Relaxed structures from a DFT study of C on Si's site next to interstitial N in Si (Fd-3m)

They can include metastable forms and reference structures, such as a clean host or a free molecule. Learned potentials proposed many of the starting structures, and made any amorphous part.

A periodic cell (CNSi255, charge +1), relaxed in r2SCAN:
257
Lattice="-10.8885 10.8885 10.8885 10.8885 -10.8885 10.8885 10.8885 10.8885 -10.8885" pbc="T T T"
Si 6.807 9.527 -6.804
Si 12.245 9.523 -6.805
Si 10.892 5.455 -5.437
Si 8.16 8.16 -5.44
Si 5.458 10.89 -5.434
Si 10.888 10.878 -5.439
Si 9.534 4.095 -4.074
Si 14.958 4.115 -4.051
Si 6.798 6.791 -4.083
Si 12.25 6.818 -4.07
Si 9.524 9.522 -4.074
Si 6.828 12.247 -4.063
Si 4.095 14.977 -4.089
Si 16.319 2.734 -2.712
Si 10.892 2.767 -2.681
Si 8.169 5.446 -2.712
Si 13.606 5.493 -2.67
Si 5.427 8.156 -2.738
Si 10.887 8.172 -2.708
Si 8.193 10.884 -2.685
Si 5.451 13.612 -2.719
Si 9.522 1.373 -1.363
Si 6.799 4.079 -1.369
Si 4.069 6.773 -1.392
Si 6.775 9.53 -1.376
Si 4.069 12.257 -1.376
Si 14.96 1.376 -1.348
Si 12.241 4.154 -1.291
Si 9.523 6.819 -1.344
Si 10.884 0.007 0.003
Si 16.321 0.006 0.007
Si 2.717 2.704 -0.024
Si 8.169 2.736 0.001
Si 13.605 2.747 0.019
Si 5.431 5.435 -0.012
Si 2.715 8.146 -0.023
Si 8.121 8.165 -0.022
Si 0.01 10.891 -0.009
Si 5.413 10.889 -0.015
Si 2.717 13.635 -0.024
Si 8.17 13.598 0.012
Si 10.889 5.55 0.101
Si 4.072 4.071 1.346
Si 1.358 6.777 1.333
Si 4.063 9.52 1.348
Si 9.444 9.559 1.324
Si 1.364 12.264 1.347
Si 6.752 12.266 1.344
Si 9.536 -1.36 1.372
Si 14.966 -1.361 1.37
Si 1.359 1.355 1.351
Si 6.803 1.366 1.356
Si 12.247 1.371 1.367
Si 17.692 1.367 1.356
Si 9.525 4.107 1.376
Si 14.963 4.114 1.376
Si 6.779 6.805 1.356
Si -1.343 9.526 1.356
Si -1.347 14.982 1.356
Si 4.069 14.987 1.354
Si 1.36 17.706 1.355
Si 12.228 6.985 1.534
Si 10.888 -2.728 2.733
Si 16.335 -2.724 2.723
Si 2.72 -0.009 2.717
Si 8.164 0.002 2.72
Si 13.609 0.005 2.731
Si 19.052 0.002 2.72
Si -0.005 2.719 2.715
Si 5.432 2.715 2.717
Si 10.888 2.736 2.727
Si 16.333 2.735 2.724
Si 2.714 5.431 2.712
Si 8.135 5.445 2.72
Si 0.011 8.153 2.711
Si 5.417 8.164 2.717
Si -2.694 10.893 2.718
Si 2.714 10.893 2.718
Si 8.093 10.911 2.699
Si 0.01 13.62 2.72
Si 5.413 13.626 2.722
Si 2.716 16.347 2.721
Si -0.01 19.054 2.72
Si 13.609 5.491 2.751
Si 10.685 8.355 2.88
N 11.321 9.663 3.948
Si 4.078 -4.073 4.084
Si 6.807 -1.362 4.084
Si 12.245 -1.361 4.088
Si -1.353 1.351 4.082
Si 4.078 1.352 4.083
Si 9.524 1.368 4.081
Si 14.982 1.365 4.088
Si -4.049 4.066 4.08
Si 1.36 4.071 4.082
Si 6.784 4.08 4.087
Si 12.254 4.098 4.086
Si -1.344 6.797 4.083
Si 4.064 6.798 4.08
Si 9.459 6.796 4.125
Si -4.04 9.526 4.085
Si 1.361 9.524 4.087
Si 6.768 9.53 4.081
Si -1.343 12.255 4.085
Si 4.063 12.262 4.091
Si 9.444 12.287 4.052
Si 1.361 14.984 4.088
Si 6.775 14.987 4.081
Si -1.369 17.688 4.085
Si 10.686 10.73 5.256
Si 13.61 -2.728 5.437
Si 5.446 -0.001 5.446
Si 10.879 0.003 5.445
Si 2.713 2.706 5.448
Si 8.167 2.732 5.44
Si 13.617 2.73 5.441
Si 5.411 5.43 5.446
Si 10.89 5.465 5.434
Si -2.691 8.161 5.449
Si 5.417 10.893 5.447
Si -2.704 13.618 5.443
Si 8.121 13.633 5.445
Si 5.427 -5.428 5.455
Si 2.721 -2.714 5.45
Si 8.16 -2.726 5.451
Si -2.7 2.708 5.453
Si -5.384 5.417 5.46
Si 0.008 5.43 5.452
Si 8.081 8.143 5.468
Si 2.712 8.154 5.456
Si 0.011 10.9 5.458
Si 2.715 13.634 5.465
Si 12.261 6.883 6.728
Si 6.798 -4.083 6.819
Si 12.25 -4.096 6.793
Si 4.087 -1.359 6.814
Si 9.519 -1.363 6.811
Si 14.966 -1.362 6.795
Si 1.361 1.346 6.816
Si 6.81 1.364 6.804
Si 12.248 1.368 6.794
Si -1.343 4.066 6.821
Si 4.066 4.068 6.813
Si 9.529 4.099 6.801
Si -4.04 6.795 6.816
Si 1.362 6.781 6.829
Si 6.748 6.784 6.826
Si -6.691 9.548 6.84
Si -1.344 9.528 6.814
Si 4.064 9.531 6.813
Si 9.459 9.486 6.815
Si -4.089 12.259 6.77
Si 1.358 12.278 6.834
Si 6.779 12.255 6.806
Si 13.606 -5.497 8.118
Si 13.622 5.493 8.118
Si 10.89 8.176 8.146
Si -2.724 10.894 8.149
Si -5.445 13.599 8.149
Si 8.169 -5.454 8.165
Si 5.438 -2.715 8.191
Si 10.892 -2.73 8.156
Si 2.728 -0.004 8.182
Si 8.159 0.004 8.178
Si 13.604 0.002 8.153
Si 0.011 2.701 8.192
Si 5.45 2.725 8.163
Si 10.894 2.734 8.152
Si -2.697 5.431 8.18
Si 2.715 5.406 8.205
Si 8.159 5.449 8.161
Si -5.384 8.151 8.194
Si 0.008 8.158 8.181
Si 5.411 8.165 8.181
Si 2.714 10.899 8.18
Si 8.135 10.891 8.166
Si 12.241 -6.875 9.457
Si 6.799 -6.798 9.532
Si 9.534 -4.092 9.516
Si 1.361 -1.359 9.547
Si 12.25 -1.365 9.515
Si 4.099 1.364 9.529
Si 9.542 1.366 9.517
Si -4.071 4.078 9.533
Si 6.81 4.085 9.526
Si 12.252 4.119 9.492
Si -6.793 6.811 9.522
Si -1.343 6.79 9.545
Si 4.066 6.798 9.543
Si 9.529 6.809 9.512
Si -4.049 9.531 9.544
Si 1.36 9.529 9.54
Si 6.784 9.524 9.531
Si -6.814 12.234 9.497
Si 9.525 12.235 9.504
Si 4.071 -4.023 9.604
Si 6.797 -1.361 9.553
Si -1.313 1.346 9.594
Si 1.369 4.023 9.587
Si 10.892 -5.485 10.844
Si 8.169 -8.167 10.875
Si 5.444 -5.427 10.901
Si 8.185 -2.721 10.882
Si 5.453 0.034 10.916
Si 8.195 2.737 10.873
Si -5.437 5.442 10.887
Si 0.011 5.419 10.91
Si 5.45 5.448 10.886
Si 10.894 5.458 10.877
Si -8.159 8.17 10.881
Si -2.7 8.158 10.903
Si 2.713 8.163 10.905
Si 8.167 8.171 10.879
Si -5.444 10.887 10.876
Si 10.888 10.884 10.875
Si 2.721 -2.615 10.997
Si 0.079 -0.016 10.984
Si 2.749 2.647 10.963
Si 9.522 -6.803 12.237
Si 6.8 -4.048 12.241
Si 6.854 1.376 12.235
Si 4.099 4.082 12.247
Si 6.81 6.807 12.247
Si -6.795 9.523 12.246
Si 9.524 9.53 12.243
Si -1.313 4.017 12.264
Si -4.061 6.785 12.252
Si 1.361 6.795 12.265
Si 4.02 -1.156 12.383
Si 1.587 1.165 12.446
Si 8.164 -5.427 13.606
Si 5.445 -2.653 13.602
C 2.904 0.058 13.553
Si 0.079 2.627 13.627
Si 5.453 2.695 13.577
Si -2.695 5.407 13.615
Si 2.728 5.429 13.614
Si 8.159 5.432 13.606
Si -5.431 8.156 13.609
Si 2.121 -1.138 14.748
Si 4.02 1.227 14.767
Si 4.198 -4.118 14.952
Si 1.361 4.064 14.97
Si 6.797 4.058 14.972
Si -1.365 6.796 14.977
Si 4.087 6.797 14.97
Si 2.721 2.613 16.225
Si 2.928 -2.707 16.318
Si 5.445 0.009 16.264
Si -0.001 5.43 16.327
Si 5.438 5.42 16.326
Si 1.34 1.189 17.514
Si 4.071 4.007 17.633
Si -1.366 4.066 17.68
Si 0.001 2.621 18.949
Si 2.721 -0.029 19.009
Si 1.365 -1.363 20.401

A periodic cell (CNSi255, net moment 1 μB), relaxed in r2SCAN:
257
Lattice="-10.8885 10.8885 10.8885 10.8885 -10.8885 10.8885 10.8885 10.8885 -10.8885" pbc="T T T"
Si 9.522 6.802 -6.804
Si 6.807 9.527 -6.804
Si 12.248 9.522 -6.805
Si 10.891 5.454 -5.435
Si 8.16 8.159 -5.439
Si 5.458 10.891 -5.433
Si 10.89 10.876 -5.438
Si 9.531 4.093 -4.074
Si 6.796 6.789 -4.084
Si 12.25 6.817 -4.068
Si 9.524 9.521 -4.073
Si 6.83 12.247 -4.061
Si 4.097 14.982 -4.09
Si 14.958 4.116 -4.05
Si 16.32 2.735 -2.712
Si 10.893 2.767 -2.68
Si 8.168 5.446 -2.712
Si 13.607 5.494 -2.667
Si 5.429 8.156 -2.736
Si 10.887 8.172 -2.705
Si 8.196 10.885 -2.682
Si 5.451 13.614 -2.721
Si 9.521 1.373 -1.364
Si 6.796 4.076 -1.371
Si 4.069 6.773 -1.392
Si 6.779 9.528 -1.374
Si 4.069 12.257 -1.377
Si 14.96 1.376 -1.348
Si 12.239 4.154 -1.291
Si 9.522 6.816 -1.342
Si 10.884 0.008 0.003
Si 16.321 0.006 0.008
Si 2.717 2.703 -0.028
Si 8.167 2.736 0.001
Si 13.606 2.747 0.018
Si 5.432 5.434 -0.012
Si 2.715 8.146 -0.022
Si 8.127 8.167 -0.017
Si 0.008 10.891 -0.009
Si 5.414 10.889 -0.016
Si 2.717 13.635 -0.024
Si 8.173 13.598 0.013
Si 10.893 5.551 0.104
Si 1.359 1.355 1.348
Si 4.071 4.069 1.344
Si 1.356 6.78 1.336
Si 4.064 9.52 1.349
Si 9.452 9.553 1.335
Si 1.363 12.263 1.347
Si 6.754 12.265 1.344
Si 9.54 -1.361 1.376
Si 14.966 -1.361 1.37
Si 6.8 1.365 1.352
Si 12.247 1.373 1.368
Si 17.691 1.369 1.358
Si 9.524 4.107 1.374
Si 14.961 4.116 1.377
Si 6.781 6.804 1.355
Si -1.346 9.527 1.357
Si -1.348 14.982 1.354
Si 4.07 14.986 1.356
Si 1.36 17.706 1.352
Si 12.216 6.985 1.537
Si 10.891 -2.729 2.736
Si 16.335 -2.725 2.723
Si 2.721 -0.008 2.716
Si 8.162 0.003 2.719
Si 13.61 0.006 2.731
Si 19.053 0.002 2.719
Si -0.005 2.72 2.714
Si 5.434 2.716 2.717
Si 10.888 2.738 2.727
Si 16.334 2.738 2.725
Si 2.714 5.43 2.711
Si 8.139 5.449 2.723
Si 13.608 5.494 2.747
Si 0.009 8.155 2.713
Si 5.42 8.164 2.718
Si -2.701 10.892 2.718
Si 2.714 10.894 2.718
Si 8.096 10.912 2.696
Si 0.008 13.619 2.72
Si 5.416 13.625 2.723
Si 2.715 16.347 2.72
Si -0.007 19.056 2.719
Si 10.717 8.366 2.89
N 11.332 9.658 3.956
Si 4.078 -4.073 4.085
Si 6.806 -1.363 4.084
Si 12.249 -1.361 4.089
Si -1.35 1.348 4.082
Si 4.078 1.352 4.083
Si 9.524 1.369 4.079
Si 14.982 1.368 4.089
Si -4.046 4.065 4.083
Si 1.36 4.071 4.081
Si 6.787 4.081 4.085
Si 12.253 4.104 4.084
Si -1.347 6.798 4.084
Si 4.065 6.797 4.079
Si 9.465 6.809 4.117
Si -4.05 9.526 4.086
Si 1.36 9.526 4.088
Si 6.772 9.53 4.081
Si -1.347 12.254 4.084
Si 4.064 12.262 4.092
Si 9.442 12.282 4.054
Si 1.361 14.984 4.087
Si 6.779 14.986 4.085
Si 10.682 10.718 5.246
Si 13.611 -2.73 5.438
Si 5.446 -0.001 5.447
Si 10.88 0.003 5.443
Si 2.712 2.705 5.448
Si 8.169 2.734 5.44
Si 13.617 2.735 5.44
Si 5.411 5.428 5.446
Si 10.891 5.475 5.433
Si -2.697 8.163 5.448
Si 5.421 10.893 5.447
Si -2.708 13.615 5.444
Si 8.126 13.631 5.447
Si 5.429 -5.429 5.455
Si 2.722 -2.715 5.452
Si 8.16 -2.727 5.451
Si -2.697 2.706 5.452
Si -5.384 5.419 5.452
Si 0.007 5.43 5.452
Si 8.081 8.138 5.469
Si 2.713 8.155 5.455
Si 0.009 10.9 5.458
Si 2.716 13.634 5.466
Si 12.276 6.892 6.717
Si 6.797 -4.082 6.822
Si 12.25 -4.099 6.794
Si 4.086 -1.359 6.817
Si 9.522 -1.362 6.809
Si 14.968 -1.363 6.796
Si 1.362 1.343 6.818
Si 6.812 1.365 6.803
Si 12.249 1.37 6.792
Si -1.341 4.064 6.822
Si 4.066 4.066 6.812
Si 9.533 4.103 6.798
Si -4.042 6.794 6.816
Si 1.363 6.782 6.829
Si 6.747 6.783 6.825
Si -6.694 9.517 6.839
Si -1.347 9.527 6.814
Si 4.066 9.53 6.812
Si 9.452 9.489 6.812
Si -4.098 12.252 6.764
Si 1.356 12.278 6.833
Si 6.78 12.256 6.807
Si 13.606 -5.498 8.121
Si 13.62 5.498 8.114
Si 10.891 8.176 8.136
Si -2.727 10.895 8.149
Si -5.449 13.597 8.145
Si 8.17 -5.455 8.164
Si 5.438 -2.715 8.194
Si 10.891 -2.73 8.156
Si 2.728 -0.004 8.187
Si 8.162 0.004 8.176
Si 13.603 0.002 8.152
Si 0.013 2.7 8.195
Si 5.45 2.723 8.164
Si 10.895 2.737 8.152
Si -2.697 5.43 8.178
Si 2.716 5.407 8.204
Si 8.16 5.449 8.161
Si -5.375 8.154 8.201
Si 0.007 8.159 8.18
Si 5.413 8.165 8.181
Si 2.714 10.898 8.179
Si 8.137 10.892 8.167
Si 12.236 -6.871 9.461
Si 6.799 -6.796 9.533
Si 9.532 -4.092 9.518
Si 12.249 -1.365 9.515
Si 4.104 1.361 9.533
Si 9.542 1.368 9.515
Si -4.069 4.077 9.533
Si 6.811 4.085 9.525
Si 12.257 4.121 9.49
Si -6.789 6.811 9.521
Si -1.342 6.788 9.546
Si 4.067 6.799 9.543
Si 9.533 6.812 9.507
Si 1.36 9.529 9.539
Si 6.786 9.527 9.531
Si -6.823 12.229 9.485
Si 9.527 12.241 9.503
Si 4.067 -4.019 9.61
Si 1.361 -1.362 9.552
Si 6.8 -1.357 9.551
Si -1.307 1.343 9.599
Si 1.374 4.023 9.588
Si -4.043 9.529 9.551
Si 10.893 -5.482 10.847
Si 8.169 -8.168 10.876
Si 5.444 -5.425 10.902
Si 8.182 -2.721 10.883
Si 5.448 0.019 10.92
Si 8.192 2.734 10.875
Si -5.437 5.441 10.888
Si 0.012 5.416 10.91
Si 5.45 5.447 10.887
Si 10.893 5.458 10.875
Si -8.161 8.171 10.876
Si -2.695 8.158 10.907
Si 2.713 8.163 10.905
Si 8.169 8.17 10.877
Si -5.447 10.887 10.87
Si 10.889 10.884 10.87
Si 2.717 -2.616 11.007
Si 0.083 -0.017 10.993
Si 2.751 2.647 10.964
Si 9.52 -6.8 12.238
Si 6.791 -4.04 12.246
Si 6.847 1.373 12.233
Si 4.105 4.078 12.249
Si 6.812 6.807 12.245
Si -6.795 9.522 12.242
Si 9.526 9.531 12.241
Si -1.306 4.01 12.268
Si -4.058 6.783 12.253
Si 1.362 6.792 12.266
Si 3.997 -1.142 12.392
Si 1.611 1.154 12.451
C 2.925 0.071 13.529
Si 8.161 -5.424 13.605
Si 5.428 -2.648 13.602
Si 0.086 2.616 13.627
Si 5.456 2.692 13.586
Si -2.692 5.404 13.615
Si 2.729 5.425 13.614
Si 8.162 5.435 13.608
Si -5.431 8.155 13.607
Si 4.003 1.224 14.755
Si 4.186 -4.117 14.958
Si 2.137 -0.915 14.958
Si 1.361 4.062 14.972
Si 6.8 4.06 14.969
Si -1.364 6.795 14.979
Si 4.086 6.794 14.969
Si 2.715 2.604 16.223
Si 2.926 -2.695 16.296
Si 5.427 0.003 16.264
Si -0.002 5.427 16.329
Si 5.435 5.416 16.326
Si 1.326 1.166 17.488
Si 4.062 4.003 17.629
Si -1.362 4.062 17.688
Si 0.014 2.617 18.95
Si 2.72 -0.036 18.988
Si 1.366 -1.361 20.392

A periodic cell (CNSi255, charge -1), relaxed in r2SCAN:
257
Lattice="-10.8885 10.8885 10.8885 10.8885 -10.8885 10.8885 10.8885 10.8885 -10.8885" pbc="T T T"
Si 9.543 9.538 -9.503
Si 10.923 8.25 -8.093
Si 8.223 10.901 -8.105
Si 9.546 6.836 -6.801
Si 6.822 9.535 -6.796
Si 5.465 5.465 -5.44
Si 10.893 5.462 -5.439
Si 8.222 8.223 -5.43
Si 5.448 10.891 -5.442
Si 4.095 4.094 -4.082
Si 9.529 4.093 -4.083
Si 14.968 4.091 -4.08
Si 6.837 6.839 -4.081
Si 12.256 6.837 -4.09
Si 4.084 9.53 -4.08
Si 9.608 9.617 -4.08
Si 6.813 12.248 -4.081
Si 5.445 2.724 -2.719
Si 10.895 2.727 -2.729
Si 16.332 2.727 -2.719
Si 2.723 5.444 -2.718
Si 8.164 5.449 -2.715
Si 13.605 5.462 -2.727
Si 5.443 8.166 -2.717
Si 10.886 8.186 -2.72
Si 2.718 10.881 -2.713
Si 8.167 10.884 -2.712
Si 5.443 13.601 -2.726
Si 1.362 4.082 -1.357
Si 6.8 4.084 -1.35
Si 12.249 4.093 -1.363
Si 4.083 6.802 -1.353
Si 9.527 6.814 -1.361
Si 6.801 9.525 -1.356
Si 4.079 12.247 -1.358
Si 9.53 12.244 -1.364
Si 1.355 14.98 -1.35
Si 6.803 14.959 -1.362
Si 4.085 17.65 -1.399
Si 1.358 20.411 -1.359
Si 14.983 1.363 -1.348
Si 1.361 9.512 -1.343
Si 2.72 18.991 -0.056
Si 0.009 0.009 0.014
Si 16.353 0.004 0.023
Si 2.723 2.72 0.004
Si 8.175 2.713 -0.009
Si 13.611 2.729 -0.002
Si -0.002 5.439 0.009
Si 5.428 5.438 0.018
Si 10.881 5.449 0.002
Si 2.716 8.139 0.028
Si 8.159 8.162 0.007
Si 5.438 10.883 0.006
Si 10.878 10.884 -0.001
Si 2.718 13.611 0.003
Si 5.444 16.316 -0.008
Si -0.002 16.353 0.022
Si 6.822 1.34 1.344
Si 12.247 6.839 1.329
Si 14.977 -1.351 1.377
Si 1.387 1.354 1.376
Si 12.251 1.367 1.361
Si 17.728 1.362 1.396
Si -1.346 4.069 1.375
Si 4.073 4.07 1.387
Si 9.516 4.084 1.366
Si 14.973 4.094 1.354
Si 1.364 6.759 1.407
Si 6.797 6.8 1.369
Si 4.078 9.518 1.37
Si 9.522 9.525 1.365
Si 1.356 12.249 1.364
Si 6.806 12.246 1.36
Si 4.077 14.973 1.364
Si 1.355 17.729 1.395
Si 2.784 -0.106 2.59
Si 16.345 -2.716 2.729
Si 8.187 -0.019 2.711
Si 13.61 0.006 2.727
Si 5.467 2.701 2.699
Si 10.885 2.724 2.721
Si 16.334 2.728 2.72
Si 8.148 5.438 2.738
Si 13.606 5.465 2.701
Si -0.007 8.16 2.725
Si 5.431 8.151 2.735
Si 10.883 8.166 2.723
Si 2.718 10.886 2.725
Si 8.16 10.883 2.728
Si -0.004 13.616 2.722
Si 5.444 13.611 2.722
Si 2.72 16.342 2.726
Si -2.71 16.352 2.73
Si 0.019 2.72 2.753
Si 2.698 5.372 2.81
Si 4.253 1.103 3.913
Si 4.084 -4.073 4.082
Si 14.978 -4.078 4.086
Si 6.904 -1.463 4.059
Si 12.249 -1.367 4.079
Si 9.526 1.358 4.082
Si 14.974 1.363 4.081
Si 6.779 4.07 4.093
Si 12.248 4.094 4.071
Si -1.392 6.827 4.089
Si 4.066 6.787 4.1
Si 9.519 6.802 4.083
Si 1.356 9.523 4.085
Si 6.796 9.518 4.088
Si 4.083 12.249 4.083
Si 9.524 12.247 4.087
Si -1.374 12.251 4.071
Si -4.076 14.983 4.081
Si 1.358 14.979 4.086
Si 6.802 14.973 4.089
Si 1.411 -1.222 4.159
Si -1.285 1.378 4.173
Si 1.294 4.046 4.222
N 3.114 1.426 5.058
Si 5.44 -5.435 5.446
Si 8.222 -2.786 5.446
Si 2.733 -2.688 5.433
Si 13.612 -2.721 5.447
Si 5.577 -0.107 5.382
Si 10.886 -0.005 5.445
Si -2.72 2.735 5.449
Si 8.162 2.72 5.443
Si 13.606 2.718 5.432
Si 10.884 5.444 5.443
Si 16.33 5.443 5.437
Si -2.743 8.182 5.441
Si -0.005 10.891 5.436
Si 5.441 10.886 5.448
Si 10.879 10.881 5.448
Si -2.721 13.618 5.443
Si 2.723 13.615 5.443
Si 8.163 13.611 5.448
Si 5.356 5.373 5.468
Si -0.056 5.48 5.465
Si 8.138 8.139 5.451
Si 2.712 8.161 5.454
Si 0.207 0.248 5.678
Si 2.311 2.593 5.856
Si 9.516 -6.797 6.811
Si 12.252 -4.085 6.808
Si 6.772 -4.048 6.811
Si 9.525 -1.366 6.808
Si 4.007 -1.222 6.755
Si 6.79 1.354 6.779
Si 12.246 1.36 6.809
Si -1.327 4.036 6.828
Si 9.523 4.082 6.804
Si 14.971 4.067 6.789
Si -4.068 6.784 6.802
Si 1.345 6.809 6.821
Si 6.759 6.759 6.802
Si 12.246 6.804 6.803
Si -6.802 9.521 6.805
Si -1.364 9.531 6.8
Si 4.081 9.523 6.81
Si 9.509 9.512 6.805
Si 6.802 12.249 6.809
Si -4.083 12.255 6.804
Si 1.365 12.25 6.801
Si 3.943 4.047 6.872
C 1.192 1.432 6.973
Si 2.488 0.248 7.958
Si 5.371 -2.639 8.131
Si 0.078 2.559 8.088
Si 5.412 2.72 8.146
Si 13.606 5.418 8.142
Si 10.882 -8.163 8.171
Si 8.144 -5.424 8.168
Si 10.887 -2.724 8.172
Si 8.151 0.009 8.157
Si 10.884 2.726 8.173
Si -2.702 5.412 8.173
Si 8.157 5.439 8.168
Si 2.701 5.481 8.223
Si -5.435 8.147 8.158
Si -0.006 8.175 8.172
Si 5.441 8.16 8.174
Si 10.882 8.165 8.167
Si -8.167 10.883 8.169
Si -2.718 10.891 8.158
Si 2.73 10.891 8.171
Si 8.165 10.887 8.171
Si 1.358 -1.271 9.446
Si 9.529 -9.531 9.533
Si 6.804 -6.801 9.534
Si 4.079 -4.053 9.509
Si 9.522 -4.082 9.534
Si 6.78 -1.35 9.511
Si 3.993 1.378 9.45
Si 9.521 1.358 9.525
Si 1.338 4.036 9.493
Si 6.791 4.069 9.512
Si -1.36 6.798 9.526
Si 9.52 6.807 9.533
Si -4.072 9.518 9.511
Si 1.366 9.531 9.53
Si 6.808 9.525 9.535
Si -6.804 12.246 9.529
Si -1.351 12.251 9.517
Si 4.078 6.828 9.558
Si 2.708 -2.665 10.833
Si 5.382 0.013 10.831
Si 8.171 -8.164 10.897
Si 5.436 -5.425 10.876
Si 8.15 -2.711 10.878
Si 10.884 -0.001 10.89
Si -2.717 2.718 10.883
Si 2.717 2.735 10.886
Si 8.157 2.725 10.883
Si -0.007 5.412 10.868
Si 5.448 5.444 10.887
Si -2.718 8.158 10.884
Si 2.725 8.182 10.909
Si 8.177 8.177 10.905
Si -5.434 10.869 10.868
Si 0.008 10.891 10.884
Si 6.804 -4.081 12.245
Si 4.073 -1.354 12.233
Si 9.52 -1.364 12.246
Si 1.359 1.36 12.241
Si 6.77 1.361 12.214
Si 4.085 4.086 12.249
Si -4.072 6.78 12.238
Si 1.364 6.784 12.235
Si -6.781 9.426 12.151
Si -1.345 9.518 12.238
Si -1.36 4.071 12.252
Si 9.521 4.087 12.25
Si 6.81 6.807 12.251
Si 8.167 -5.444 13.606
Si 5.437 -2.716 13.598
Si 2.719 0.003 13.606
Si 8.143 0.004 13.59
Si 0.004 2.712 13.612
Si 5.446 2.728 13.608
Si -2.714 5.428 13.61
Si 2.729 5.443 13.613
Si -5.424 8.136 13.59
Si 0.008 8.147 13.601
Si 6.805 -6.802 14.969
Si 4.08 -4.078 14.965
Si 1.358 -1.359 14.97
Si 6.789 -1.351 14.966
Si 4.085 1.362 14.969
Si 1.377 4.067 14.972
Si -1.323 6.761 14.969
Si 2.72 -2.721 16.331
Si 5.439 0.005 16.333
Si 2.734 2.718 16.337
Si 0.024 5.418 16.337
Si 1.357 1.36 17.697
